Relaxed surfaces of Ti3BO (Cmcm)

Miller indices refer to the conventional cell with roughly a = 3.1 Å, b = 25.7 Å, c = 3.0 Å. A slab's termination, or an adsorbate's site, needn't be the most stable one. Unless it was free, the lattice is the bulk crystal's, which may come from another functional.

A (010) slab (2 B, 2 O and 6 Ti atoms), relaxed in r2SCAN with the first 5 atoms held:
10
Lattice="3.0273 0 0 0 3.1333 0 0 0 24.8543" pbc="T T F"
O 0.757 1.567 11.023
Ti 2.27 0 11.14
Ti 0.757 1.567 13.044
B 2.27 0 13.764
B 0.757 0 14.763
Ti 2.27 0 7.365
Ti 0.757 1.567 9.015
Ti 2.27 1.567 15.496
Ti 0.757 0 17.233
O 2.27 1.567 17.611
